Relaxed structures: Pnma FeB(001) on P42/mnm IrO2(101)

3 cells of FeB(001) on 2 of IrO2(101), with [100] along [10-1]; the film is strained by +2.2% and −0.1% in the plane and −1.2% along its normal. The learned potential PET-MAD placed the film on the substrate, for up to three pairs of terminations. DFT then relaxed up to 6 Å on each side of the interface, with the rest of the substrate held and the rest of the film rigid, and the same atoms of each slab alone.

The interface (36 B, 36 Fe, 20 Ir and 40 O atoms), relaxed in r2SCAN+rVV10:
132
Lattice="0 5.4736 0 -8.9403 0 0 0 0 38.4" pbc="T T F"
O -7.572 0.692 7.113
O -3.102 0.692 7.113
O -8.082 3.43 7.11
O -3.611 3.43 7.11
Ir -8.826 1.889 7.911
Ir -4.356 1.889 7.911
Ir -6.824 4.625 7.911
Ir -2.353 4.625 7.911
O -5.34 0.245 8.679
O -0.87 0.245 8.679
O -5.842 2.982 8.677
O -1.372 2.982 8.677
O -8.109 1.629 9.714
O -3.639 1.629 9.714
O -7.534 4.37 9.716
O -3.064 4.37 9.716
Ir -4.491 0.001 10.47
Ir -0.021 0.001 10.47
Ir -6.687 2.737 10.47
Ir -2.217 2.737 10.47
O -5.859 1.118 11.276
O -1.389 1.118 11.276
O -5.319 3.854 11.276
O -0.849 3.854 11.276
O -7.56 2.519 12.269
O -3.09 2.519 12.269
O -8.085 5.256 12.269
O -3.615 5.256 12.269
Ir -6.705 0.909 13.066
Ir -2.235 0.909 13.066
Ir -4.47 3.646 13.066
Ir 0 3.646 13.066
O -5.314 2.028 13.846
O -0.827 2.017 13.846
O -1.388 4.768 13.847
O -5.87 4.757 13.854
O -3.635 3.457 14.848
O -7.531 0.717 14.87
O -3.071 0.725 14.85
O -8.1 3.457 14.853
Ir -8.931 1.837 15.641
Ir -4.485 1.828 15.63
Ir -2.227 4.58 15.632
Ir -6.701 4.561 15.659
O -1.398 2.949 16.346
O -5.253 0.155 16.374
O -0.829 0.215 16.418
O -5.92 2.901 16.396
O -3.674 1.641 17.413
O -3.03 4.404 17.433
O -8.176 1.701 17.498
O -7.497 4.423 17.489
Ir -2.287 2.732 18.161
Ir -8.908 0.049 18.282
Ir -4.416 0.042 18.258
Ir -6.738 2.771 18.319
O -5.992 0.996 18.873
O -5.032 3.715 18.892
O -0.895 3.862 18.961
O -1.391 1.186 19.111
B -4.518 3.518 20.195
Fe -8.83 1.77 20.34
B -7.351 3.405 20.316
B -1.327 3.66 20.273
Fe -2.946 1.794 20.366
Fe -5.943 1.76 20.493
B -2.932 3.839 20.982
B -8.809 3.798 21.286
B -5.919 3.822 21.31
Fe -7.42 5.335 21.305
Fe -4.375 5.347 21.311
Fe -1.429 5.341 21.414
Fe -4.39 2.637 22.343
Fe -1.419 2.642 22.317
B -8.873 1.033 22.406
B -5.885 1.009 22.419
B -2.91 1.047 22.398
Fe -7.381 2.603 22.402
B -7.384 0.642 23.31
B -4.392 0.658 23.3
B -1.423 0.683 23.333
Fe -2.917 4.53 23.317
Fe -8.872 4.552 23.345
Fe -5.885 4.555 23.339
Fe -5.877 1.841 24.385
Fe -8.873 1.852 24.375
Fe -2.913 1.856 24.373
B -7.377 3.4 24.42
B -4.402 3.403 24.416
B -1.42 3.404 24.415
B -8.87 3.788 25.338
B -5.89 3.788 25.338
B -2.91 3.788 25.338
Fe -7.38 5.35 25.356
Fe -4.4 5.35 25.356
Fe -1.42 5.35 25.356
B -8.87 1.051 26.427
B -5.89 1.051 26.427
B -2.91 1.051 26.427
Fe -7.38 2.613 26.409
Fe -4.4 2.613 26.409
Fe -1.42 2.613 26.409
B -7.38 0.66 27.348
B -4.4 0.66 27.348
B -1.42 0.66 27.348
Fe -8.87 4.572 27.366
Fe -5.89 4.572 27.366
Fe -2.91 4.572 27.366
Fe -8.87 1.835 28.419
Fe -5.89 1.835 28.419
Fe -2.91 1.835 28.419
B -7.38 3.397 28.437
B -4.4 3.397 28.437
B -1.42 3.397 28.437
B -8.87 3.788 29.358
B -5.89 3.788 29.358
B -2.91 3.788 29.358
Fe -7.38 5.35 29.375
Fe -4.4 5.35 29.375
Fe -1.42 5.35 29.375
B -8.87 1.051 30.447
B -5.89 1.051 30.447
B -2.91 1.051 30.447
Fe -7.38 2.613 30.429
Fe -4.4 2.613 30.429
Fe -1.42 2.613 30.429
B -7.38 0.66 31.367
B -4.4 0.66 31.367
B -1.42 0.66 31.367
Fe -8.87 4.572 31.385
Fe -5.89 4.572 31.385
Fe -2.91 4.572 31.385

The strained slab of Pnma FeB(001) alone (36 B and 36 Fe atoms), relaxed in r2SCAN+rVV10:
72
Lattice="0 5.4736 0 -8.9403 0 0 0 0 25.6" pbc="T T F"
Fe -8.871 1.899 7.345
Fe -5.891 1.899 7.345
Fe -2.911 1.899 7.345
B -7.381 3.458 7.309
B -4.401 3.458 7.309
B -1.421 3.458 7.309
B -8.871 4.011 7.727
B -5.891 4.011 7.727
B -2.911 4.011 7.727
Fe -7.381 5.411 8.268
Fe -4.401 5.411 8.268
Fe -1.421 5.411 8.268
B -8.871 1.091 9.324
B -5.891 1.091 9.324
B -2.911 1.091 9.324
Fe -7.381 2.679 9.289
Fe -4.401 2.679 9.289
Fe -1.421 2.679 9.289
B -7.381 0.73 10.25
B -4.401 0.73 10.25
B -1.421 0.73 10.25
Fe -8.871 4.606 10.252
Fe -5.891 4.606 10.252
Fe -2.911 4.606 10.252
Fe -8.871 1.894 11.299
Fe -5.891 1.894 11.299
Fe -2.911 1.894 11.299
B -7.381 3.453 11.344
B -4.401 3.453 11.344
B -1.421 3.453 11.344
B -8.871 3.842 12.255
B -5.891 3.842 12.255
B -2.911 3.842 12.255
Fe -7.381 5.404 12.273
Fe -4.401 5.404 12.273
Fe -1.421 5.404 12.273
B -8.871 1.105 13.345
B -5.891 1.105 13.345
B -2.911 1.105 13.345
Fe -7.381 2.667 13.327
Fe -4.401 2.667 13.327
Fe -1.421 2.667 13.327
B -7.381 0.715 14.265
B -4.401 0.715 14.265
B -1.421 0.715 14.265
Fe -8.871 4.626 14.283
Fe -5.891 4.626 14.283
Fe -2.911 4.626 14.283
Fe -8.871 1.889 15.336
Fe -5.891 1.889 15.336
Fe -2.911 1.889 15.336
B -7.381 3.451 15.354
B -4.401 3.451 15.354
B -1.421 3.451 15.354
B -8.871 3.842 16.275
B -5.891 3.842 16.275
B -2.911 3.842 16.275
Fe -7.381 5.404 16.293
Fe -4.401 5.404 16.293
Fe -1.421 5.404 16.293
Fe -7.381 2.667 17.346
Fe -4.401 2.667 17.346
Fe -1.421 2.667 17.346
B -8.871 1.105 17.364
B -5.891 1.105 17.364
B -2.911 1.105 17.364
B -7.381 0.715 18.285
B -4.401 0.715 18.285
B -1.421 0.715 18.285
Fe -8.871 4.626 18.302
Fe -5.891 4.626 18.302
Fe -2.911 4.626 18.302

The interface (36 B, 36 Fe, 20 Ir and 40 O atoms), relaxed in r2SCAN+rVV10:
132
Lattice="0 5.4736 0 -8.9403 0 0 0 0 38.4" pbc="T T F"
O -7.572 0.692 7.068
O -3.102 0.692 7.068
O -8.082 3.43 7.065
O -3.611 3.43 7.065
Ir -8.826 1.889 7.867
Ir -4.356 1.889 7.867
Ir -6.824 4.625 7.866
Ir -2.353 4.625 7.866
O -5.34 0.245 8.634
O -0.87 0.245 8.634
O -5.842 2.982 8.632
O -1.372 2.982 8.632
O -8.109 1.629 9.67
O -3.639 1.629 9.67
O -7.534 4.37 9.671
O -3.064 4.37 9.671
Ir -4.491 0.001 10.425
Ir -0.021 0.001 10.425
Ir -6.687 2.737 10.425
Ir -2.217 2.737 10.425
O -5.859 1.118 11.231
O -1.389 1.118 11.231
O -5.319 3.854 11.231
O -0.849 3.854 11.231
O -7.56 2.519 12.224
O -3.09 2.519 12.224
O -8.085 5.256 12.224
O -3.615 5.256 12.224
Ir -6.705 0.909 13.021
Ir -2.235 0.909 13.021
Ir -4.47 3.646 13.021
Ir 0 3.646 13.021
O -5.327 2.034 13.798
O -0.84 2.026 13.818
O -5.869 4.759 13.82
O -1.385 4.767 13.804
O -7.537 0.704 14.82
O -3.082 0.705 14.793
O -3.618 3.441 14.795
O -8.093 3.456 14.82
Ir -8.92 1.842 15.601
Ir -4.489 1.824 15.568
Ir -6.694 4.559 15.639
Ir -2.216 4.563 15.592
O -5.288 0.181 16.333
O -0.799 0.193 16.345
O -5.849 2.948 16.405
O -1.354 2.961 16.368
O -3.608 1.594 17.301
O -8.103 1.675 17.436
O -3.039 4.383 17.374
O -7.482 4.396 17.512
Ir -4.342 0.043 18.226
Ir -8.911 0.058 18.228
Ir -2.351 2.744 18.217
Ir -6.689 2.721 18.348
O -5.941 0.94 18.802
O -1.402 1.192 19.035
O -0.98 3.968 19.125
O -4.998 3.791 19.222
B -3.807 3.229 19.821
B -2.008 3.866 20.008
Fe -3.115 1.071 20.141
B -7.545 2.878 20.276
Fe -0.033 1.304 20.406
Fe -6.12 1.394 20.5
Fe -5.98 4.056 21.335
B -7.5 0.185 21.418
Fe -8.913 4.05 21.351
B -4.526 0.24 21.458
B -1.545 0.175 21.536
Fe -3.037 4.231 21.516
B -3.029 0.644 22.349
Fe -4.502 2.23 22.297
Fe -1.519 2.175 22.349
B -6.018 0.572 22.363
B -0.039 0.559 22.354
Fe -7.495 2.218 22.367
B -3.017 3.375 23.425
Fe -7.493 4.903 23.419
Fe -4.542 4.924 23.426
B -6.001 3.342 23.455
B -0.036 3.336 23.455
Fe -1.5 4.916 23.466
B -4.506 2.977 24.35
Fe -5.994 1.409 24.38
Fe -3.024 1.43 24.375
Fe -0.044 1.399 24.382
B -7.488 2.97 24.381
B -1.531 2.964 24.366
Fe -6 4.155 25.448
Fe -3.02 4.155 25.448
Fe -0.04 4.155 25.448
B -7.49 0.244 25.466
B -4.51 0.244 25.466
B -1.53 0.244 25.466
B -6 0.634 26.387
B -3.02 0.634 26.387
B -0.04 0.634 26.387
Fe -7.49 2.196 26.404
Fe -4.51 2.196 26.404
Fe -1.53 2.196 26.404
B -6 3.371 27.476
B -3.02 3.371 27.476
B -0.04 3.371 27.476
Fe -7.49 4.933 27.458
Fe -4.51 4.933 27.458
Fe -1.53 4.933 27.458
Fe -6 1.419 28.414
Fe -3.02 1.419 28.414
Fe -0.04 1.419 28.414
B -7.49 2.981 28.396
B -4.51 2.981 28.396
B -1.53 2.981 28.396
B -7.49 0.244 29.485
B -4.51 0.244 29.485
B -1.53 0.244 29.485
Fe -6 4.155 29.467
Fe -3.02 4.155 29.467
Fe -0.04 4.155 29.467
B -6 0.634 30.406
B -3.02 0.634 30.406
B -0.04 0.634 30.406
Fe -7.49 2.196 30.424
Fe -4.51 2.196 30.424
Fe -1.53 2.196 30.424
B -6 3.371 31.495
B -3.02 3.371 31.495
B -0.04 3.371 31.495
Fe -7.49 4.933 31.477
Fe -4.51 4.933 31.477
Fe -1.53 4.933 31.477

The strained slab of Pnma FeB(001) alone (36 B and 36 Fe atoms), relaxed in r2SCAN+rVV10:
72
Lattice="0 5.4736 0 -8.9403 0 0 0 0 25.6" pbc="T T F"
Fe -8.864 1.712 7.278
Fe -5.884 1.712 7.278
Fe -2.904 1.712 7.278
B -7.374 3.053 7.328
B -4.394 3.053 7.328
B -1.414 3.053 7.328
B -7.374 0.348 8.219
B -4.394 0.348 8.219
B -1.414 0.348 8.219
Fe -8.864 4.18 8.232
Fe -5.884 4.18 8.232
Fe -2.904 4.18 8.232
B -8.864 0.663 9.143
B -5.884 0.663 9.143
B -2.904 0.663 9.143
Fe -7.374 2.243 9.287
Fe -4.394 2.243 9.287
Fe -1.414 2.243 9.287
B -8.864 3.428 10.341
B -5.884 3.428 10.341
B -2.904 3.428 10.341
Fe -7.374 5.005 10.254
Fe -4.394 5.005 10.254
Fe -1.414 5.005 10.254
Fe -8.864 1.46 11.259
Fe -5.884 1.46 11.259
Fe -2.904 1.46 11.259
B -7.374 3.061 11.259
B -4.394 3.061 11.259
B -1.414 3.061 11.259
B -7.374 0.319 12.34
B -4.394 0.319 12.34
B -1.414 0.319 12.34
Fe -8.864 4.231 12.322
Fe -5.884 4.231 12.322
Fe -2.904 4.231 12.322
B -8.864 0.71 13.26
B -5.884 0.71 13.26
B -2.904 0.71 13.26
Fe -7.374 2.272 13.278
Fe -4.394 2.272 13.278
Fe -1.414 2.272 13.278
B -8.864 3.446 14.349
B -5.884 3.446 14.349
B -2.904 3.446 14.349
Fe -7.374 5.008 14.332
Fe -4.394 5.008 14.332
Fe -1.414 5.008 14.332
Fe -8.864 1.494 15.288
Fe -5.884 1.494 15.288
Fe -2.904 1.494 15.288
B -7.374 3.056 15.27
B -4.394 3.056 15.27
B -1.414 3.056 15.27
Fe -8.864 4.231 16.341
Fe -5.884 4.231 16.341
Fe -2.904 4.231 16.341
B -7.374 0.319 16.359
B -4.394 0.319 16.359
B -1.414 0.319 16.359
B -8.864 0.71 17.28
B -5.884 0.71 17.28
B -2.904 0.71 17.28
Fe -7.374 2.272 17.298
Fe -4.394 2.272 17.298
Fe -1.414 2.272 17.298
B -8.864 3.446 18.369
B -5.884 3.446 18.369
B -2.904 3.446 18.369
Fe -7.374 5.008 18.351
Fe -4.394 5.008 18.351
Fe -1.414 5.008 18.351
